Relaxed structures from a DFT study of Al on Si's site next to O on N's site in Si3N4 (P63/m); on the N site with 3 Si at 1.73 Å

They can include metastable forms, forms that only their symmetry keeps from distorting, and reference structures, such as a clean host or a free molecule. Many lattices were held, and may come from another functional. Learned potentials proposed many of the starting structures, and made any amorphous part.

A supercell with the defect (1 Al, 95 N, 1 O and 71 Si atoms), relaxed in r2SCAN:
168
Lattice="0 -13.173 0 11.4082 -6.5865 0 -3.8027 6.5865 11.6245" pbc="T T T"
Si 5.389 -14.696 0.719
Si 10.036 -14.329 0.746
N 5.201 -12.967 0.731
N 1.36 -11.208 0.722
N 8.985 -11.206 0.728
Si -0.22 -10.485 0.732
Si 7.396 -10.514 0.726
N 0.018 -8.779 0.722
N 4.823 -8.769 0.724
N 7.604 -8.792 0.726
Si 1.602 -8.104 0.723
Si 9.194 -8.121 0.731
Si 6.224 -7.756 0.733
N 1.416 -6.379 0.725
N 9.003 -6.387 0.731
N 5.192 -4.617 0.721
Si 3.592 -3.907 0.728
N 1.013 -2.171 0.727
N 3.79 -2.198 0.744
Si 2.418 -1.154 0.729
N 8.686 -15.36 0.816
N 10.396 -17.596 2.184
Si 7.828 -15.83 2.196
N 6.227 -15.146 2.183
N 2.387 -13.376 2.181
N 10.029 -13.364 2.195
Si 5.178 -12.021 2.18
Si 2.203 -11.652 2.177
Si 9.825 -11.65 2.184
N 3.796 -10.978 2.179
N 6.585 -11.003 2.18
Si 4.011 -9.263 2.176
N 2.432 -8.554 2.178
N 10.034 -8.554 2.182
N 6.199 -6.793 2.175
Si 1.383 -5.433 2.179
Si 8.988 -5.427 2.188
Si 6.021 -5.068 2.184
N 0.007 -4.384 2.18
N 2.794 -4.42 2.178
N 7.608 -4.387 2.156
Si 0.213 -2.67 2.181
Si 5.395 -14.693 3.632
Si 10.026 -14.324 3.639
N 5.206 -12.968 3.634
N 1.374 -11.201 3.634
N 8.983 -11.198 3.634
Si -0.21 -10.499 3.636
Si 7.396 -10.502 3.631
N -0.003 -8.783 3.63
N 4.822 -8.762 3.623
N 7.604 -8.783 3.629
Si 1.589 -8.106 3.629
Si 9.195 -8.106 3.636
Si 6.223 -7.742 3.631
N 1.412 -6.381 3.631
N 9.01 -6.381 3.634
N 5.181 -4.615 3.63
Si 3.594 -3.911 3.632
N 1.019 -2.171 3.633
N 3.801 -2.195 3.638
Si 2.423 -1.152 3.633
N 8.622 -15.342 3.661
Si 5.183 -12.018 5.084
Si 2.212 -11.651 5.084
N 3.803 -10.975 5.088
N 6.588 -11.002 5.084
Si 4.01 -9.257 5.073
N 2.424 -8.558 5.08
N -1.406 -6.788 5.093
N 6.199 -6.789 5.078
Si 1.382 -5.433 5.084
Si 8.986 -5.431 5.089
Si -1.589 -5.065 5.088
Si 6.015 -5.065 5.085
N 0.002 -4.389 5.085
N 2.786 -4.413 5.084
N 7.606 -4.388 5.085
Si 0.211 -2.673 5.084
Si 7.814 -2.669 5.099
N -1.374 -1.968 5.086
N 6.227 -1.969 5.091
N 2.393 -0.203 5.086
N -1.017 2.172 5.088
N 8.624 -15.344 6.549
N 5.206 -12.967 6.539
N 1.378 -11.202 6.54
N 8.981 -11.199 6.539
Si -0.209 -10.498 6.54
Si 7.396 -10.499 6.535
N -0.002 -8.782 6.535
N 4.82 -8.756 6.511
N 7.605 -8.783 6.536
Si 1.592 -8.107 6.538
Si 9.196 -8.106 6.54
Si -1.38 -7.739 6.543
Si 6.224 -7.739 6.532
N 1.406 -6.382 6.536
N 9.016 -6.381 6.539
N 5.179 -4.612 6.537
Si 3.592 -3.914 6.538
N 1.02 -2.175 6.537
N 3.8 -2.196 6.542
Si 5.391 -1.52 6.539
Si 2.421 -1.155 6.536
Si 5.186 -12.013 7.985
N 3.806 -10.974 8.017
N 6.594 -11.009 7.987
Si 4.025 -9.243 7.976
N 2.424 -8.56 7.988
N -1.415 -6.789 7.995
N 6.227 -6.778 7.976
Si 1.376 -5.435 7.99
Si -1.599 -5.066 7.995
Si 6.022 -5.064 7.988
N -0.006 -4.391 7.992
N 2.782 -4.416 7.99
N 7.612 -4.384 7.993
Si 0.21 -2.678 7.987
Si 7.817 -2.669 7.998
N -1.369 -1.966 7.99
N 6.229 -1.968 7.993
N 2.395 -0.207 7.993
Si -2.42 1.154 7.992
Si 2.219 1.519 7.985
N -1.009 2.166 7.994
Si 7.385 -10.485 9.439
N -0.012 -8.784 9.428
N 4.884 -8.773 9.356
N 7.624 -8.779 9.446
Si -1.385 -7.741 9.446
Si 6.234 -7.743 9.425
N 1.398 -6.381 9.439
N 5.182 -4.62 9.443
Si 3.593 -3.927 9.444
N 1.02 -2.182 9.441
N 3.801 -2.206 9.445
Si -2.2 -1.517 9.445
Si 5.391 -1.536 9.443
Si 2.421 -1.17 9.435
N -2.387 0.207 9.445
N 5.2 0.199 9.442
N 1.389 1.969 9.449
Si -0.211 2.679 9.444
Si 1.587 -8.11 9.451
N -2.443 -4.62 9.451
N -2.79 4.415 9.451
O 3.79 -11.089 10.898
N 6.545 -10.982 10.898
Al 4.051 -9.219 10.898
N 2.363 -8.569 10.898
N -1.411 -6.793 10.9
N 6.197 -6.803 10.898
Si 1.376 -5.442 10.897
Si -1.597 -5.068 10.899
Si 6.016 -5.082 10.898
N -0.004 -4.395 10.897
N 2.784 -4.422 10.897
N 7.606 -4.393 10.899
Si 0.213 -2.682 10.894
Si 7.815 -2.677 10.901
N -1.361 -1.964 10.896
N 6.228 -1.967 10.899
N 2.396 -0.222 10.896
Si 5.22 1.1 10.898
Si -2.419 1.154 10.898
Si 2.163 1.474 10.897
N -1.009 2.169 10.898
